Relaxed structures: Re(0001) on Sr-ended SrHfO3(101) (orthorhombic perovskite structure)

The metal film is strained to fit the substrate, and the learned potential PET-MAD placed it. DFT then relaxed the substrate's upper half and the film's two nearest planes, with the rest of the film rigid.

The substrate's slab alone (24 Hf, 72 O and 24 Sr atoms), relaxed in r2SCAN+rVV10:
120
Lattice="0 8.1393 0 -16.3127 0 0 0 0 31.287" pbc="T T F"
O -14.279 2.038 5.5
O -6.122 2.038 5.5
O -10.022 6.107 5.634
O -1.865 6.107 5.634
O -12.189 4.129 5.71
O -4.033 4.129 5.71
O -12.189 8.087 5.711
O -4.033 8.087 5.711
Hf -14.206 0.064 5.914
Hf -6.05 0.064 5.914
Hf -14.206 4.012 5.914
Hf -6.05 4.012 5.914
Hf -10.172 4.103 5.939
Hf -2.015 4.103 5.939
Hf -10.172 8.111 5.939
Hf -2.015 8.111 5.939
O -16.268 0.047 6.132
O -8.111 0.047 6.132
O -10.167 2.037 6.118
O -2.011 2.037 6.118
O -16.268 4.029 6.132
O -8.111 4.029 6.132
O -14.287 6.108 6.062
O -6.13 6.108 6.062
Sr -12.261 6.106 7.646
Sr -4.105 6.106 7.646
Sr -16.299 6.106 7.68
Sr -8.143 6.106 7.68
O -14 0.319 7.849
O -5.844 0.319 7.849
Sr -16.205 2.038 7.774
Sr -8.049 2.038 7.774
O -13.999 3.756 7.849
O -5.843 3.756 7.849
Sr -12.064 2.037 7.86
Sr -3.907 2.037 7.86
O -10.411 4.36 7.866
O -2.255 4.36 7.866
O -10.41 7.851 7.866
O -2.254 7.851 7.866
O -9.921 2.035 9.518
O -1.764 2.035 9.518
O -13.878 6.105 9.631
O -5.722 6.105 9.631
O -16.262 4.385 9.659
O -8.105 4.385 9.659
O -16.262 7.824 9.66
O -8.106 7.824 9.66
Hf -14.231 0.005 9.916
Hf -10.134 0.008 9.923
Hf -6.075 0.005 9.916
Hf -1.977 0.008 9.923
Hf -14.231 4.066 9.915
Hf -10.134 4.063 9.923
Hf -6.074 4.066 9.915
Hf -1.978 4.063 9.923
O -14.573 2.035 10.115
O -6.416 2.035 10.115
O -12.185 0.301 10.154
O -4.029 0.301 10.154
O -12.185 3.768 10.154
O -4.029 3.768 10.154
O -10.372 6.104 10.237
O -2.215 6.104 10.237
Sr -12.3 6.105 11.825
Sr -8.174 6.105 11.783
Sr -4.144 6.105 11.825
Sr -0.018 6.105 11.783
O -9.904 0.316 11.934
O -1.747 0.316 11.934
O -9.904 3.755 11.934
O -1.747 3.755 11.934
O -14.447 4.372 11.94
O -6.29 4.372 11.94
O -14.447 7.838 11.941
O -6.291 7.838 11.941
Sr -12.066 2.035 11.977
Sr -3.909 2.035 11.977
Sr -16.172 2.035 12.051
Sr -8.016 2.035 12.051
O -13.914 2.035 13.694
O -5.757 2.035 13.694
O -9.741 6.105 13.735
O -1.584 6.105 13.735
O -12.177 4.447 13.787
O -4.02 4.447 13.787
O -12.176 7.763 13.787
O -4.02 7.763 13.787
Hf -10.142 0.013 14.013
Hf -1.986 0.013 14.013
Hf -14.213 4.091 14.027
Hf -10.142 4.058 14.013
Hf -6.056 4.091 14.027
Hf -1.986 4.058 14.013
Hf -14.213 8.119 14.027
Hf -6.056 8.119 14.027
O -16.25 0.373 14.178
O -8.094 0.373 14.178
O -10.564 2.035 14.175
O -2.408 2.035 14.175
O -16.25 3.698 14.178
O -8.094 3.698 14.178
O -14.524 6.105 14.372
O -6.368 6.105 14.372
Sr -12.159 6.105 15.809
Sr -8.392 6.105 15.838
Sr -4.003 6.105 15.809
Sr -0.236 6.105 15.838
Sr -12.252 2.036 15.936
Sr -4.096 2.036 15.936
O -14.031 0.348 16.026
O -5.875 0.348 16.026
Sr -15.943 2.035 15.951
Sr -7.787 2.035 15.951
O -14.032 3.724 16.026
O -5.875 3.724 16.026
O -10.268 4.402 16.007
O -2.112 4.402 16.007
O -10.268 7.808 16.007
O -2.112 7.808 16.007

The strained film alone (84 Re atoms), relaxed in r2SCAN+rVV10:
84
Lattice="0 8.1393 0 -16.3127 0 0 0 0 31.287" pbc="T T F"
Re -15.439 0.377 18.303
Re -10.778 0.765 18.303
Re -6.117 1.152 18.303
Re -1.457 1.54 18.303
Re -13.108 1.927 18.303
Re -8.448 2.315 18.303
Re -3.787 2.702 18.303
Re -15.439 3.09 18.303
Re -10.778 3.478 18.303
Re -6.117 3.865 18.303
Re -1.457 4.253 18.303
Re -13.108 4.64 18.303
Re -8.448 5.028 18.303
Re -3.787 5.415 18.303
Re -15.439 5.803 18.303
Re -10.778 6.191 18.303
Re -6.117 6.578 18.303
Re -1.457 6.966 18.303
Re -13.108 7.354 18.303
Re -8.448 7.741 18.303
Re -3.787 8.129 18.303
Re -0.686 0.219 20.436
Re -12.338 0.607 20.436
Re -7.677 0.994 20.436
Re -3.016 1.382 20.436
Re -14.668 1.77 20.436
Re -10.007 2.157 20.436
Re -5.347 2.545 20.436
Re -0.686 2.932 20.436
Re -12.338 3.32 20.436
Re -7.677 3.708 20.436
Re -3.016 4.095 20.436
Re -14.668 4.483 20.436
Re -10.007 4.87 20.436
Re -5.347 5.258 20.436
Re -0.686 5.645 20.436
Re -12.338 6.033 20.436
Re -7.677 6.421 20.436
Re -3.016 6.808 20.436
Re -14.668 7.196 20.436
Re -10.007 7.583 20.436
Re -5.347 7.971 20.436
Re -15.44 0.372 22.759
Re -10.779 0.76 22.759
Re -6.118 1.148 22.759
Re -1.458 1.535 22.759
Re -13.11 1.923 22.759
Re -8.449 2.31 22.759
Re -3.788 2.698 22.759
Re -15.44 3.085 22.759
Re -10.779 3.473 22.759
Re -6.118 3.861 22.759
Re -1.458 4.248 22.759
Re -13.11 4.636 22.759
Re -8.449 5.023 22.759
Re -3.788 5.411 22.759
Re -15.44 5.798 22.759
Re -10.779 6.186 22.759
Re -6.118 6.574 22.759
Re -1.458 6.961 22.759
Re -13.11 7.349 22.759
Re -8.449 7.736 22.759
Re -3.788 8.124 22.759
Re -0.681 0.243 24.984
Re -12.333 0.631 24.984
Re -7.672 1.018 24.984
Re -3.011 1.406 24.984
Re -14.663 1.793 24.984
Re -10.002 2.181 24.984
Re -5.342 2.569 24.984
Re -0.681 2.956 24.984
Re -12.333 3.344 24.984
Re -7.672 3.731 24.984
Re -3.011 4.119 24.984
Re -14.663 4.506 24.984
Re -10.002 4.894 24.984
Re -5.342 5.282 24.984
Re -0.681 5.669 24.984
Re -12.333 6.057 24.984
Re -7.672 6.444 24.984
Re -3.011 6.832 24.984
Re -14.663 7.22 24.984
Re -10.002 7.607 24.984
Re -5.342 7.995 24.984
